Relaxed structures: P42/mnm GeO2(100) on Pnma GeS(100)

5 cells of GeO2(100) on 4 of GeS(100), with [010] along [001]; the film is strained by +0.2% and +0.2% in the plane and −0.1% along its normal. The learned potential PET-MAD placed the film on the substrate, for up to three pairs of terminations. DFT then relaxed up to 6 Å on each side of the interface, with the rest of the substrate held and the rest of the film rigid, and the same atoms of each slab alone.

The interface (80 Ge, 80 O and 40 S atoms), relaxed in r2SCAN+rVV10:
200
Lattice="0 4.4093 0 -14.4083 0 0 0 0 57.6" pbc="T T F"
Ge -11.707 2.646 6.8
Ge -8.105 2.646 6.8
Ge -4.503 2.646 6.8
Ge -0.901 2.646 6.8
S -13.505 4.247 7.111
S -9.903 4.247 7.111
S -6.301 4.247 7.111
S -2.699 4.247 7.111
S -11.703 2.056 9.142
S -8.101 2.056 9.142
S -4.499 2.056 9.142
S -0.897 2.056 9.142
Ge -13.504 0.457 9.443
Ge -9.902 0.457 9.443
Ge -6.3 0.457 9.443
Ge -2.698 0.457 9.443
Ge -11.707 3.83 12.165
Ge -8.105 3.83 12.165
Ge -4.503 3.83 12.165
Ge -0.9 3.83 12.165
S -13.508 2.235 12.46
S -9.906 2.235 12.46
S -6.304 2.235 12.46
S -2.702 2.235 12.46
S -11.707 0.03 14.53
S -8.105 0.03 14.53
S -4.503 0.03 14.53
S -0.9 0.03 14.53
Ge -13.508 1.626 14.825
Ge -9.906 1.626 14.825
Ge -6.304 1.626 14.825
Ge -2.702 1.626 14.825
Ge -11.707 2.784 17.424
Ge -8.105 2.784 17.424
Ge -4.503 2.784 17.424
Ge -0.9 2.784 17.424
S -13.508 4.379 17.72
S -9.906 4.379 17.72
S -6.304 4.379 17.72
S -2.702 4.379 17.72
S -11.707 2.174 19.789
S -8.105 2.174 19.789
S -4.503 2.174 19.789
S -0.9 2.174 19.789
Ge -13.508 0.579 20.085
Ge -9.906 0.579 20.085
Ge -6.304 0.579 20.085
Ge -2.702 0.579 20.085
Ge -11.707 3.83 22.684
Ge -8.105 3.83 22.684
Ge -4.503 3.83 22.684
Ge -0.9 3.83 22.684
S -13.508 2.235 22.979
S -9.906 2.235 22.979
S -6.304 2.235 22.979
S -2.702 2.235 22.979
S -11.707 0.03 25.049
S -8.105 0.03 25.049
S -4.503 0.03 25.049
S -0.9 0.03 25.049
Ge -13.508 1.626 25.344
Ge -9.906 1.626 25.344
Ge -6.304 1.626 25.344
Ge -2.702 1.626 25.344
Ge -11.702 2.683 28.033
Ge -8.105 2.688 28.026
Ge -4.501 2.701 28.008
Ge -0.896 2.697 28.016
S -13.499 4.286 28.318
S -9.905 4.283 28.316
S -6.307 4.291 28.319
S -2.697 4.295 28.324
S -4.5 2.083 30.335
S -0.894 2.079 30.346
S -11.701 2.066 30.376
S -8.106 2.07 30.364
Ge -13.508 0.479 30.677
Ge -9.901 0.47 30.679
Ge -6.296 0.488 30.673
Ge -2.699 0.495 30.674
O -12.947 1.581 33.443
O -10.059 1.588 33.437
O -7.175 1.572 33.45
O -4.297 1.559 33.458
O -1.419 1.562 33.457
Ge -14.387 2.11 34.422
Ge -11.503 2.115 34.416
Ge -8.618 2.114 34.419
Ge -5.736 2.107 34.424
Ge -2.858 2.104 34.424
O -12.943 3.186 35.187
O -10.061 3.186 35.187
O -7.177 3.186 35.188
O -4.296 3.184 35.188
O -1.418 3.184 35.188
O -14.385 0.897 35.794
O -11.503 0.899 35.787
O -8.622 0.9 35.789
O -5.741 0.898 35.798
O -2.858 0.898 35.799
Ge -12.943 4.393 36.612
Ge -10.062 4.394 36.611
Ge -7.182 4.392 36.613
Ge -4.299 4.39 36.615
Ge -1.417 4.39 36.615
O -14.384 3.53 37.452
O -11.503 3.534 37.452
O -8.622 3.533 37.453
O -5.741 3.528 37.452
O -2.859 3.526 37.451
O -12.942 1.328 37.957
O -10.062 1.328 37.958
O -7.182 1.326 37.959
O -4.299 1.327 37.958
O -1.416 1.326 37.959
Ge -14.384 2.187 38.808
Ge -11.503 2.187 38.808
Ge -8.621 2.187 38.808
Ge -5.739 2.187 38.808
Ge -2.858 2.187 38.808
O -12.944 3.044 39.663
O -10.062 3.044 39.663
O -7.18 3.044 39.663
O -4.299 3.044 39.663
O -1.417 3.044 39.663
O -14.384 0.84 40.151
O -11.503 0.84 40.151
O -8.621 0.84 40.151
O -5.739 0.84 40.151
O -2.858 0.84 40.151
Ge -12.944 4.391 41.006
Ge -10.062 4.391 41.006
Ge -7.18 4.391 41.006
Ge -4.299 4.391 41.006
Ge -1.417 4.391 41.006
O -14.384 3.534 41.86
O -11.503 3.534 41.86
O -8.621 3.534 41.86
O -5.739 3.534 41.86
O -2.858 3.534 41.86
O -12.944 1.329 42.348
O -10.062 1.329 42.348
O -7.18 1.329 42.348
O -4.299 1.329 42.348
O -1.417 1.329 42.348
Ge -14.384 2.187 43.203
Ge -11.503 2.187 43.203
Ge -8.621 2.187 43.203
Ge -5.739 2.187 43.203
Ge -2.858 2.187 43.203
O -12.944 3.044 44.057
O -10.062 3.044 44.057
O -7.18 3.044 44.057
O -4.299 3.044 44.057
O -1.417 3.044 44.057
O -14.384 0.84 44.545
O -11.503 0.84 44.545
O -8.621 0.84 44.545
O -5.739 0.84 44.545
O -2.858 0.84 44.545
Ge -12.944 4.391 45.4
Ge -10.062 4.391 45.4
Ge -7.18 4.391 45.4
Ge -4.299 4.391 45.4
Ge -1.417 4.391 45.4
O -14.385 3.536 46.251
O -11.503 3.536 46.251
O -8.621 3.536 46.251
O -5.74 3.536 46.251
O -2.858 3.536 46.251
O -12.943 1.332 46.753
O -10.062 1.332 46.753
O -7.18 1.332 46.753
O -4.298 1.332 46.753
O -1.417 1.332 46.753
Ge -14.384 2.187 47.598
Ge -11.503 2.187 47.598
Ge -8.621 2.187 47.598
Ge -5.739 2.187 47.598
Ge -2.858 2.187 47.598
O -12.943 3.107 48.414
O -10.062 3.107 48.414
O -7.18 3.107 48.414
O -4.299 3.107 48.414
O -1.417 3.107 48.414
O -14.384 0.984 49.021
O -11.502 0.984 49.021
O -8.621 0.984 49.021
O -5.739 0.984 49.021
O -2.857 0.984 49.021
Ge -12.944 4.314 49.793
Ge -10.063 4.314 49.793
Ge -7.181 4.314 49.793
Ge -4.299 4.314 49.793
Ge -1.418 4.314 49.793
O -14.385 3.795 50.765
O -11.504 3.795 50.765
O -8.622 3.795 50.765
O -5.74 3.795 50.765
O -2.859 3.795 50.765

The strained slab of P42/mnm GeO2(100) alone (40 Ge and 80 O atoms), relaxed in r2SCAN+rVV10:
120
Lattice="0 4.4093 0 -14.4083 0 0 0 0 30.72" pbc="T T F"
O -12.942 1.561 6.712
O -10.062 1.562 6.71
O -7.178 1.557 6.713
O -4.298 1.558 6.713
O -1.415 1.561 6.71
Ge -14.384 2.085 7.678
Ge -11.5 2.085 7.679
Ge -8.621 2.082 7.677
Ge -5.738 2.081 7.68
Ge -2.857 2.083 7.677
O -12.942 3.161 8.456
O -10.057 3.162 8.453
O -7.18 3.16 8.453
O -4.296 3.159 8.455
O -1.417 3.161 8.454
O -14.384 0.878 9.055
O -11.501 0.879 9.056
O -8.621 0.879 9.056
O -5.738 0.876 9.057
O -2.857 0.878 9.056
Ge -12.943 4.37 9.87
Ge -10.061 4.368 9.87
Ge -7.18 4.368 9.869
Ge -4.298 4.368 9.871
Ge -1.416 4.369 9.87
O -14.383 3.512 10.714
O -11.503 3.513 10.715
O -8.62 3.511 10.716
O -5.739 3.512 10.716
O -2.856 3.512 10.715
O -12.943 1.306 11.22
O -10.061 1.307 11.217
O -7.181 1.306 11.218
O -4.299 1.305 11.219
O -1.418 1.305 11.219
Ge -14.384 2.165 12.064
Ge -11.503 2.165 12.064
Ge -8.621 2.165 12.064
Ge -5.74 2.165 12.064
Ge -2.858 2.165 12.064
O -12.944 3.022 12.919
O -10.062 3.022 12.919
O -7.18 3.022 12.919
O -4.299 3.022 12.919
O -1.417 3.022 12.919
O -14.384 0.818 13.407
O -11.503 0.818 13.407
O -8.621 0.818 13.407
O -5.74 0.818 13.407
O -2.858 0.818 13.407
Ge -12.944 4.37 14.261
Ge -10.062 4.37 14.261
Ge -7.18 4.37 14.261
Ge -4.299 4.37 14.261
Ge -1.417 4.37 14.261
O -14.384 3.512 15.116
O -11.503 3.512 15.116
O -8.621 3.512 15.116
O -5.74 3.512 15.116
O -2.858 3.512 15.116
O -12.944 1.307 15.604
O -10.062 1.307 15.604
O -7.18 1.307 15.604
O -4.299 1.307 15.604
O -1.417 1.307 15.604
Ge -14.384 2.165 16.459
Ge -11.503 2.165 16.459
Ge -8.621 2.165 16.459
Ge -5.74 2.165 16.459
Ge -2.858 2.165 16.459
O -12.944 3.022 17.313
O -10.062 3.022 17.313
O -7.18 3.022 17.313
O -4.299 3.022 17.313
O -1.417 3.022 17.313
O -14.384 0.818 17.801
O -11.503 0.818 17.801
O -8.621 0.818 17.801
O -5.74 0.818 17.801
O -2.858 0.818 17.801
Ge -12.944 4.37 18.656
Ge -10.062 4.37 18.656
Ge -7.18 4.37 18.656
Ge -4.299 4.37 18.656
Ge -1.417 4.37 18.656
O -14.385 3.514 19.507
O -11.503 3.514 19.507
O -8.621 3.514 19.507
O -5.74 3.514 19.507
O -2.858 3.514 19.507
O -12.943 1.31 20.009
O -10.062 1.31 20.009
O -7.18 1.31 20.009
O -4.298 1.31 20.009
O -1.417 1.31 20.009
Ge -14.384 2.166 20.854
Ge -11.503 2.166 20.854
Ge -8.621 2.166 20.854
Ge -5.739 2.166 20.854
Ge -2.858 2.166 20.854
O -12.944 3.085 21.67
O -10.062 3.085 21.67
O -7.18 3.085 21.67
O -4.299 3.085 21.67
O -1.417 3.085 21.67
O -14.384 0.962 22.276
O -11.503 0.962 22.276
O -8.621 0.962 22.276
O -5.739 0.962 22.276
O -2.858 0.962 22.276
Ge -12.944 4.293 23.049
Ge -10.063 4.293 23.049
Ge -7.181 4.293 23.049
Ge -4.3 4.293 23.049
Ge -1.418 4.293 23.049
O -14.386 3.773 24.02
O -11.504 3.773 24.02
O -8.622 3.773 24.02
O -5.74 3.773 24.02
O -2.859 3.773 24.02
